Relaxed structures: amorphous Zr55La28Hf17 oxide

A learned potential made each cell by melting and quenching, and DFT then relaxed it at 0 K.

A cell of the glass, with its volume free (Hf6La10O65Zr19), relaxed in r2SCAN+rVV10:
100
Lattice="11.0046 0 0 0 11.0046 0 0 0 11.0046" pbc="T T T"
La 0.726 2.139 0.16
O 2.363 7.683 0.194
O 2.978 10.906 0.407
La 0.918 9.434 0.583
O 4.305 3.038 0.804
O 7.632 6.482 1.167
O 8.87 9.45 1.321
Zr 6.901 10.261 1.335
O 8.318 1.083 1.431
O 7.08 3.681 1.425
O 10.048 7.216 1.576
La 9.655 4.846 1.673
O 4.603 6.114 1.664
O 0.49 0.367 1.84
O 5.136 9.234 1.84
Hf 3.367 4.466 1.887
O 10.744 2.924 2.31
Hf 6.376 5.526 2.331
La 3.716 0.709 2.502
O 1.496 5.224 2.454
O 6.102 0.844 2.648
O 2.506 2.75 2.694
Hf 9.908 1.084 2.809
Hf 9.389 8.509 3.074
Zr 6.813 2.621 3.226
O 5.034 4.081 3.343
O 0.404 8.459 3.417
O 7.787 4.611 3.719
O 3.027 7.81 3.709
Zr 4.88 8.458 3.714
O 7.337 8.981 3.669
Zr 1.39 6.725 3.859
O 9.641 10.379 3.941
Zr 1.121 3.432 3.959
O 6.062 6.712 3.951
O 8.493 1.957 4.153
O 10.656 4.926 4.21
O 4.935 10.397 4.364
O 2.591 0.481 4.549
O 0.093 1.681 4.495
O 9.039 7.074 4.511
O 2.58 4.826 4.749
La 7.396 10.924 5.042
O 5.992 2.489 5.108
Hf 8.952 5.116 5.185
La 0.906 10.077 5.268
Zr 4.55 4.124 5.453
Hf 7.224 7.671 5.463
O 0.918 6.951 5.833
O 5.382 8.348 5.82
Zr 3.994 0.26 6.013
O 3.593 2.505 6.198
O 1.002 3.526 6.231
Zr 10.322 2.203 6.287
O 3.856 6.093 6.43
O 3.023 9.473 6.413
O 8.014 9.099 6.552
O 9.101 3.81 6.742
O 7.957 6.223 6.665
O 8.924 0.874 6.827
O 5.91 0.232 6.922
Zr 1.911 5.452 6.86
O 0.669 0.89 7.045
O 5.886 4.464 7.009
Zr 3.989 7.959 7.35
O 10.847 9.57 7.272
La 6.901 2.349 7.406
La 9.999 7.601 7.689
Zr 2.073 2.264 7.761
O 3.281 0.63 7.937
O 0.211 5.56 8.217
O 2.811 4.174 8.253
O 5.831 7.479 8.332
O 2.481 6.984 8.429
Zr 6.735 5.649 8.482
Zr 10.057 10.969 8.516
O 10.917 2.647 8.599
La 6.825 9.79 8.638
O 4.398 9.514 9.145
O 7.677 3.806 9.165
Zr 9.778 4.226 9.153
O 9.045 9.275 9.245
O 8.179 0.939 9.308
O 5.417 2.252 9.363
O 8.552 6.312 9.37
Zr 4.075 0.454 9.837
O 2.644 2.128 9.787
Zr 4.091 3.772 9.914
O 5.347 5.373 9.911
O 0.265 0.116 10.049
Zr 1.363 6.315 10.072
O 10.864 7.721 10.109
Zr 7.506 2.184 10.749
O 10.961 4.899 10.715
La 4.685 7.672 10.839
O 6.906 8.741 10.828
O 6.015 0.318 10.882
O 9.38 3.023 10.862
Zr 8.816 7.79 10.93
O 2.676 4.891 10.994

A cell of the glass, with its volume free (Hf6La10O67Zr20), relaxed in r2SCAN+rVV10:
103
Lattice="11.2117 0 0 0 11.2117 0 0 0 11.2117" pbc="T T T"
La 0.605 0.998 0.307
Hf 0.162 4.877 0.263
O 2.584 10.584 0.317
O 6.951 0.186 0.63
O 0.103 7.032 0.554
O 9.431 5.062 0.844
La 4.204 5.991 0.773
Zr 9.268 7.222 0.92
O 8.223 9.058 0.913
O 2.714 2.595 0.985
O 2.645 7.878 1.14
Zr 6.228 9.61 1.091
O 11.114 3.121 1.256
O 6.967 2.866 1.403
Zr 8.989 2.891 1.445
O 9.659 0.878 1.492
O 1.667 5.255 1.591
Hf 3.504 0.807 1.7
O 5.233 7.857 1.818
O 4.618 10.363 2.147
O 1.698 0.85 2.636
O 5.531 5.408 2.611
O 8.172 6.834 2.575
Zr 1.067 7.1 2.576
O 10.352 8.006 2.689
O 4.769 1.6 3.036
La 1.56 3.297 3.077
Zr 3.636 8.72 3.121
La 9.045 10.349 3.087
O 1.639 9.036 3.237
O 6.827 9.647 3.224
O 8.749 3.248 3.379
Zr 6.326 7.036 3.369
O 2.944 6.792 3.484
La 6.282 3.369 3.69
Zr 5.773 0.087 4.129
O 7.576 1.009 4.121
O 0.114 5.974 4.093
Zr 9.458 6.866 4.31
O 10.969 3.144 4.571
O 3.851 10.322 4.555
O 4.987 7.947 4.683
La 1.335 10.796 4.728
O 7.47 6.117 4.802
O 10.091 0.338 4.966
O 4.575 4.21 5.047
O 9.187 8.669 5
Hf 9.192 2.189 5.087
O 2.107 4.362 5.074
O 2.175 1.541 5.623
O 5.151 1.668 5.655
La 3.528 6.219 5.65
O 7.677 3.374 5.888
Zr 0.253 4.532 5.946
O 6.268 10.559 6.094
Zr 3.543 2.903 6.153
O 9.707 5.764 6.239
O 2.622 8.61 6.222
Zr 4.519 9.488 6.429
Hf 7.562 5.244 6.58
La 9.105 9.958 6.881
O 10.237 2.912 6.962
O 1.316 6.344 6.998
O 0.484 10.278 6.96
O 5.639 5.336 7.18
O 8.108 1.077 7.32
O 1.655 3.716 7.445
Hf 5.984 1.143 7.474
O 7.739 7.136 7.603
O 4.135 11.061 7.648
La 0.876 1.334 7.739
Hf 1.282 8.498 7.706
O 5.083 8.158 7.773
O 10.492 8.191 7.983
O 4.31 2.732 8.088
O 8.367 4.68 8.416
Zr 8.833 2.604 8.5
Zr 9.481 6.56 8.567
O 6.712 2.782 8.788
Zr 1.65 5.338 8.77
O 7.849 9.58 8.865
Zr 5.58 4.597 9.009
Zr 6.558 8.016 9.094
O 2.297 9.624 9.115
O 10.342 1.165 9.218
O 5.935 0.411 9.328
O 3.541 4.968 9.421
O 10.896 5.353 9.454
O 1.674 7.283 9.47
O 2.334 1.192 9.553
Zr 3.974 10.811 9.722
O 5.881 6.287 10.108
Zr 3.241 2.87 10.219
O 1.4 3.768 10.246
O 8.578 7.231 10.197
O 5.288 9.248 10.483
La 8.895 10.812 10.502
O 8.488 2.251 10.566
O 5.113 3.626 10.834
Zr 6.408 1.967 10.866
Zr 1.536 8.822 10.926
O 4.436 1.146 11.101
O 11.081 9.915 11.113

A cell of the glass, with its volume free (Hf6La10O65Zr19), relaxed in r2SCAN+rVV10:
100
Lattice="11.1176 0 0 0 11.1176 0 0 0 11.1176" pbc="T T T"
O 10.613 0.946 0.028
La 0.284 9.634 0.029
O 6.944 4.891 0.099
O 0.19 6.112 0.242
O 6.873 7.657 0.217
O 2.169 8.149 0.186
La 4.054 9.801 0.452
O 9.397 8.656 0.645
O 4.791 1.09 0.675
Zr 2.222 6.113 0.709
La 9.008 6.336 0.781
O 7.433 1.862 0.88
Zr 3.536 2.802 0.866
O 2.062 10.757 1.193
O 4.305 6.601 1.39
Zr 7.617 9.358 1.378
Zr 9.493 1.515 1.571
O 2.186 4.154 1.566
O 9.368 3.578 1.753
Zr 7.241 3.703 1.829
O 5.163 3.489 1.951
O 5.661 9.771 2.165
O 8.585 10.957 2.347
O 1.687 6.455 2.619
O 2.974 1.825 2.688
O 11.095 1.524 2.81
O 10.059 6.32 2.87
Zr 1.669 0.288 3.002
O 7.174 5.439 2.961
La 5.499 0.986 3.066
La 0.377 4.175 3.125
O 7.81 8.27 3.177
O 0.312 9.642 3.199
La 4.475 5.237 3.427
O 7.238 2.581 3.565
Zr 0.38 7.639 3.623
O 3.286 10.152 4.051
Zr 8.455 6.574 4.236
La 5.517 8.619 4.22
La 9.016 10.208 4.56
O 2.835 4.426 4.832
O 6.608 10.506 4.8
O 9.102 4.639 4.918
O 1.855 7.923 4.881
O 4.48 1.67 5.039
O 0.521 5.734 5.035
O 9.895 7.949 5.086
O 1.628 0.722 5.194
O 4.149 6.833 5.205
O 0.588 2.986 5.415
Zr 7.282 3.574 5.354
O 5.695 4.669 5.54
O 6.984 6.985 5.481
Zr 2.819 2.541 5.553
Zr 2.152 9.776 5.721
O 9.277 1.062 5.789
Hf 2.318 6.189 6.023
O 6.861 1.932 6.346
O 0.147 10.075 6.3
Hf 10.561 4.528 6.374
Hf 0.016 1.149 6.512
La 5.509 0.154 6.715
Zr 5.493 6.425 6.834
O 5.484 8.493 7.081
O 3.248 10.758 7.079
O 2.033 7.998 7.215
Zr 10.46 8.311 7.225
O 8.124 3.988 7.27
O 10.195 6.27 7.42
O 3.283 2.63 7.508
O 10.361 2.882 7.534
O 1.269 4.966 7.469
O 3.733 5.573 7.549
O 8.727 8.935 7.596
Zr 8.379 1.705 7.718
O 1.135 1.286 8.237
O 9.96 0.555 8.301
O 7.168 0.262 8.465
Hf 2.949 0.701 8.813
O 6.36 6.079 8.759
Hf 2.761 4.165 8.879
La 6.899 8.889 8.979
O 0.214 8.024 9.144
Zr 7.578 4.367 9.191
Zr 2.557 8.103 9.15
O 6.241 2.83 9.251
Zr 0.062 5.825 9.286
O 4.775 0.033 9.379
Hf 10.805 2.111 9.467
O 8.827 2.623 9.614
O 2.146 6.14 9.624
O 2.228 10.102 9.6
O 0.793 3.841 9.69
O 9.248 5.411 9.778
O 4.499 7.947 9.843
O 2.907 2.309 10.097
Zr 6.334 1.125 10.317
O 3.905 4.685 10.614
Zr 5.407 6.296 10.831
O 6.967 10.347 10.877

A cell of the glass, with its volume free (Hf6La10O67Zr20), relaxed in r2SCAN+rVV10:
103
Lattice="11.1293 0 0 0 11.1293 0 0 0 11.1293" pbc="T T T"
O 8.78 8.633 0.048
La 0.728 5.585 0.223
O 0.107 3.364 0.287
Zr 4.538 4.156 0.257
Zr 9.333 2.69 0.484
O 6.718 5.082 0.554
O 0.26 9.553 0.669
Hf 8.436 6.407 0.787
O 5.891 8.313 1.051
O 2.671 4.381 1.183
O 8.108 10.964 1.194
O 10.551 0.827 1.335
O 3.494 0.386 1.398
O 10.369 6.898 1.413
Hf 1.461 0.176 1.49
O 5.246 2.858 1.622
O 9.109 4.512 1.585
O 4.576 6.209 1.72
La 5.728 10.645 1.71
O 2.086 7.404 2.109
Zr 0.168 8.328 2.333
O 8.583 2.154 2.354
La 7.053 3.932 2.709
O 7.715 6.756 2.715
O 1.579 1.723 2.753
Hf 2.813 5.492 2.797
O 1.561 9.926 3
La 10.85 3.013 3.097
Zr 5.86 7.4 3.051
Zr 8.562 0.211 3.184
O 0.844 5.142 3.184
O 7.165 9.266 3.326
O 9.829 9.402 3.417
La 3.774 1.859 3.458
O 4.66 9.236 3.546
O 6.645 0.654 3.655
O 3.95 4.122 3.7
Zr 2.804 8.49 3.95
O 3.907 6.772 4.17
O 0.701 7.699 4.353
O 9.964 1.12 4.462
O 6.249 5.356 4.559
Zr 8.563 8.22 4.714
Hf 6.054 10.165 4.981
O 8.442 3.364 5.066
O 4.538 0.404 5.159
Zr 0.158 5.854 5.174
O 9.191 6.235 5.2
La 0.257 10.367 5.183
O 11.127 3.688 5.301
O 6.572 7.947 5.332
Hf 4.41 4.998 5.497
O 8.036 10.224 5.491
O 1.883 1.121 5.601
O 2.423 9.416 5.644
O 2.21 5.185 5.68
O 3.758 3.092 6.09
Zr 7.567 4.808 6.125
Zr 9.647 2.202 6.337
Zr 1.727 3.121 6.387
O 9.795 8.714 6.36
Zr 3.268 11.016 6.64
O 5.775 4.143 6.818
O 5.148 9.683 6.823
O 10.498 0.312 6.944
O 4.425 6.535 6.904
O 8.105 1.06 7.127
O 0.205 6.213 7.139
Zr 5.886 7.83 7.391
Zr 8.941 10.31 7.499
O 0.077 2.717 7.579
O 7.454 6.155 7.689
O 8.256 3.553 7.9
O 2.989 1.425 7.996
La 2.378 6.387 8.031
Zr 4.409 3.104 8.171
O 2.403 4.042 8.192
O 7.631 8.716 8.152
O 2.476 9.873 8.338
La 9.719 7.218 8.507
O 5.665 1.58 8.65
Zr 7.63 1.664 8.986
O 10.436 9.668 9.119
O 5.375 4.468 9.432
O 5.191 8.032 9.355
Zr 7.359 4.926 9.503
O 8.075 10.783 9.46
La 1.062 2.324 9.562
O 0.809 7.375 9.626
Hf 1.244 9.355 9.803
La 3.888 0.279 9.99
O 9.712 1.439 9.995
O 3.636 2.706 10.236
O 9.447 5.454 10.204
O 7.398 6.876 10.16
Zr 7.034 8.95 10.173
O 3.207 6.018 10.351
O 1.474 0.258 10.529
O 7.656 3.018 10.501
O 5.808 10.504 10.614
O 2.944 9.054 10.976
Zr 9.643 10.614 11.011
Zr 4.19 7.55 11.128
